Relaxed structures: F-43m CdTe(100) on C2/m CuNbO3(110)

2 cells of CdTe(100) on 1 of CuNbO3(110), with [001] along [1-10]; the film is strained by +2.7% and −3.2% in the plane and +0.5% along its normal. The learned potential PET-MAD placed the film on the substrate, for up to three pairs of terminations. DFT then relaxed up to 6 Å on each side of the interface, with the rest of the substrate held and the rest of the film rigid, and the same atoms of each slab alone.

The strained slab of F-43m CdTe(100) alone (14 Cd and 14 Te atoms), relaxed in r2SCAN+rVV10:
28
Lattice="6.34 0 0 0.1782 6.6822 0 0 0 33.6" pbc="T T F"
Te 4.808 0.196 6.927
Te 2.241 3.057 6.913
Cd 0.439 4.965 6.879
Cd 0.363 1.626 8.553
Cd 3.615 4.961 8.59
Te 5.178 3.3 10.261
Te 2.06 6.633 10.262
Cd 3.528 1.627 11.857
Cd 0.447 4.968 11.857
Te 1.988 3.297 13.531
Te 5.247 6.638 13.531
Cd 0.358 1.627 15.137
Cd 3.617 4.968 15.137
Te 5.158 3.297 16.811
Te 2.077 6.638 16.811
Cd 3.528 1.627 18.417
Cd 0.447 4.968 18.417
Te 1.988 3.297 20.091
Te 5.247 6.638 20.091
Cd 0.358 1.627 21.698
Cd 3.617 4.968 21.698
Te 5.135 3.293 23.365
Te 2.084 6.631 23.365
Cd 3.514 1.626 25.003
Cd 0.435 4.966 24.964
Te 5.29 0.157 26.697
Te 1.753 3.103 26.702
Cd 3.609 4.973 26.721

The interface (14 Cd, 16 Cu, 16 Nb, 48 O and 14 Te atoms), relaxed in r2SCAN+rVV10:
108
Lattice="6.34 0 0 0.1782 6.6822 0 0 0 60.48" pbc="T T F"
O 2.152 4.808 6.873
O 4.489 3.447 7.308
Cu 2.86 6.419 7.302
Cu 5.193 5.119 7.411
O 0.738 2.466 7.526
O 5.731 0.064 7.656
O 3.358 1.391 7.717
Nb 2.476 3.261 7.764
Nb 5.354 1.785 8.05
O 2.53 3.653 9.564
O 5.346 2.052 9.923
O 1.981 6.176 10.881
O 4.552 4.629 11.223
Nb 2.528 4.519 11.316
Cu 2.633 0.952 11.528
O 0.779 3.616 11.603
Nb 5.434 2.862 11.653
Cu 5.243 6.211 11.93
O 3.383 2.518 12.09
O 5.878 1.107 12.497
O 2.688 4.675 13.325
O 5.197 3.278 13.718
Cu 3.493 6.256 13.896
O 1.441 2.174 14.226
Nb 3.146 2.921 14.184
Cu 5.905 4.859 14.313
Nb 6.042 1.322 14.52
O 4.01 1.157 14.589
O 0.354 6.335 14.982
O 3.314 3.71 15.863
O 5.967 2.222 16.257
O 2.766 6.279 17.138
O 5.272 4.775 17.531
Nb 3.24 4.61 17.601
Cu 3.376 1.073 17.807
Nb 6.135 3.011 17.936
O 1.5 3.758 17.894
Cu 5.967 6.359 18.225
O 4.085 2.654 18.402
O 0.253 1.257 18.795
O 3.404 4.825 19.623
O 5.912 3.428 20.016
Cu 4.208 6.406 20.193
O 2.157 2.324 20.524
Nb 3.862 3.071 20.482
Cu 0.28 5.009 20.611
Nb 0.417 1.472 20.817
O 4.725 1.307 20.887
O 1.069 6.485 21.28
O 4.03 3.86 22.16
O 0.342 2.372 22.555
O 3.481 6.429 23.436
O 5.987 4.925 23.829
Nb 3.955 4.76 23.898
Cu 4.092 1.224 24.105
Nb 0.51 3.161 24.234
O 2.216 3.908 24.192
Cu 0.342 6.509 24.522
O 4.8 2.804 24.7
O 0.969 1.407 25.093
O 4.119 4.975 25.921
O 0.283 3.574 26.325
Cu 4.934 6.549 26.472
O 2.858 2.487 26.821
Nb 4.562 3.206 26.751
Cu 1.01 5.15 26.887
Nb 1.119 1.625 27.148
O 5.426 1.451 27.173
O 1.796 6.627 27.528
O 4.717 4.032 28.443
O 1.08 2.458 28.901
Nb 4.679 4.417 30.297
O 4.293 6.16 30.46
O 0.323 4.811 30.577
Nb 1.175 2.94 30.709
O 2.952 3.697 30.784
Cu 4.853 1.045 31.042
Cu 1.038 6.416 31.099
O 5.543 2.755 31.157
O 1.613 1.326 31.553
Cd 3.085 1.764 33.298
Te 5.071 0.041 33.846
Te 1.476 3.859 33.917
Cd 0.06 1.955 35.506
Cd 3.379 5.307 35.491
Te 1.636 0.286 37.169
Te 4.86 3.611 37.185
Cd 3.249 1.948 38.772
Cd 0.169 5.289 38.772
Te 4.79 0.277 40.446
Te 1.709 3.618 40.446
Cd 0.08 1.948 42.052
Cd 3.339 5.289 42.052
Te 1.62 0.277 43.726
Te 4.879 3.618 43.726
Cd 3.249 1.948 45.333
Cd 0.169 5.289 45.333
Te 4.79 0.277 47.007
Te 1.709 3.618 47.007
Cd 0.08 1.948 48.613
Cd 3.339 5.289 48.613
Te 1.597 0.273 50.281
Te 4.886 3.611 50.28
Cd 3.237 1.946 51.879
Cd 0.155 5.288 51.918
Te 4.555 0.083 53.618
Cd 0.071 1.953 53.636
Te 1.93 3.82 53.612

The interface (14 Cd, 16 Cu, 16 Nb, 48 O and 14 Te atoms), relaxed in r2SCAN+rVV10:
108
Lattice="6.34 0 0 0.1782 6.6822 0 0 0 64" pbc="T T F"
O 5.029 2.11 7.571
O 1.868 6.198 8.641
O 4.343 4.659 8.828
O 0.819 3.576 8.94
Nb 5.327 2.837 9.086
Cu 2.504 1.007 9.245
Nb 2.397 4.598 9.287
Cu 5.104 6.234 9.551
O 3.296 2.572 9.799
O 5.754 1.14 10.134
O 2.518 4.735 11.162
O 5.162 3.301 11.406
Cu 3.436 6.253 11.713
O 1.467 2.174 11.846
Nb 3.247 2.834 11.89
Cu 5.875 4.878 11.965
Nb 6.096 1.383 12.123
O 4.009 1.133 12.349
O 0.35 6.369 12.548
O 3.314 3.71 13.522
O 5.967 2.222 13.916
O 2.766 6.279 14.797
O 5.272 4.775 15.19
Nb 3.24 4.61 15.259
Cu 3.376 1.073 15.466
Nb 6.135 3.011 15.595
O 1.5 3.758 15.553
Cu 5.967 6.359 15.883
O 4.085 2.654 16.061
O 0.253 1.257 16.454
O 3.404 4.825 17.282
O 5.912 3.428 17.675
Cu 4.208 6.406 17.852
Nb 3.862 3.071 18.141
O 2.157 2.324 18.183
Cu 0.28 5.009 18.27
O 4.725 1.307 18.546
Nb 0.417 1.472 18.476
O 1.069 6.485 18.939
O 4.03 3.86 19.819
O 0.342 2.372 20.214
O 3.481 6.429 21.095
O 5.987 4.925 21.488
Nb 3.955 4.76 21.557
Cu 4.092 1.224 21.764
Nb 0.51 3.161 21.893
O 2.216 3.908 21.851
Cu 0.342 6.509 22.181
O 4.8 2.804 22.359
O 0.969 1.407 22.752
O 4.119 4.975 23.579
O 0.287 3.578 23.972
Cu 4.924 6.556 24.15
Nb 4.577 3.221 24.438
O 2.872 2.474 24.481
Cu 0.996 5.159 24.567
O 5.44 1.457 24.843
Nb 1.133 1.622 24.774
O 1.784 6.635 25.236
O 4.745 4.01 26.117
O 1.058 2.522 26.512
O 4.2 6.539 27.489
O 0.354 5.065 27.773
Nb 4.627 4.842 27.895
Cu 4.805 1.352 28.085
Nb 1.159 3.32 28.189
O 2.901 4.044 28.2
Cu 1.055 6.638 28.436
O 5.517 2.932 28.637
O 1.705 1.514 28.998
O 4.888 5.095 29.917
O 1.005 3.692 30.292
Cu 5.724 6.673 30.463
O 3.619 2.527 30.777
Nb 5.322 3.379 30.856
Cu 1.753 5.251 30.912
Nb 1.907 1.633 30.952
O 6.239 1.563 31.187
O 2.419 0.024 31.572
O 5.3 4.029 32.52
Te 1.857 3.101 33.491
Cd 4.386 3.583 34.447
Cd 1.446 1.07 35.251
Te 2.917 5.621 36.347
Te 5.704 2.419 36.608
Cd 1.094 4.211 38.032
Cd 4.028 0.706 38.11
Te 2.587 2.469 39.741
Te 5.847 5.81 39.741
Cd 0.958 0.798 41.347
Cd 4.217 4.139 41.347
Te 5.758 2.469 43.021
Te 2.677 5.81 43.021
Cd 4.128 0.798 44.627
Cd 1.047 4.139 44.627
Te 2.587 2.469 46.301
Te 5.847 5.81 46.301
Cd 0.958 0.798 47.908
Cd 4.217 4.139 47.908
Te 5.758 2.469 49.582
Te 2.677 5.81 49.582
Cd 4.115 0.781 51.178
Cd 1.055 4.162 51.178
Te 2.585 2.474 52.846
Te 5.847 5.814 52.886
Cd 0.558 1.214 54.362
Cd 4.618 3.742 54.37
Te 5.724 2.438 56.442

The strained slab of F-43m CdTe(100) alone (14 Cd and 14 Te atoms), relaxed in r2SCAN+rVV10:
28
Lattice="6.34 0 0 0.1782 6.6822 0 0 0 38.4" pbc="T T F"
Te 2.625 2.444 7.402
Cd 1.394 1.255 9.454
Cd 3.772 3.72 9.452
Te 2.674 5.821 10.989
Te 5.757 2.484 11.052
Cd 4.139 0.775 12.635
Cd 1.05 4.17 12.639
Te 2.595 2.474 14.304
Te 5.854 5.815 14.304
Cd 0.965 0.803 15.91
Cd 4.224 4.144 15.91
Te 5.764 2.474 17.584
Te 2.684 5.815 17.584
Cd 4.135 0.803 19.19
Cd 1.054 4.144 19.19
Te 2.595 2.474 20.864
Te 5.854 5.815 20.864
Cd 0.965 0.803 22.471
Cd 4.224 4.144 22.471
Te 5.764 2.474 24.145
Te 2.684 5.815 24.145
Cd 4.122 0.786 25.741
Cd 1.062 4.167 25.741
Te 2.592 2.478 27.409
Te 5.854 5.819 27.449
Cd 0.565 1.219 28.924
Cd 4.625 3.747 28.933
Te 5.731 2.443 31.005
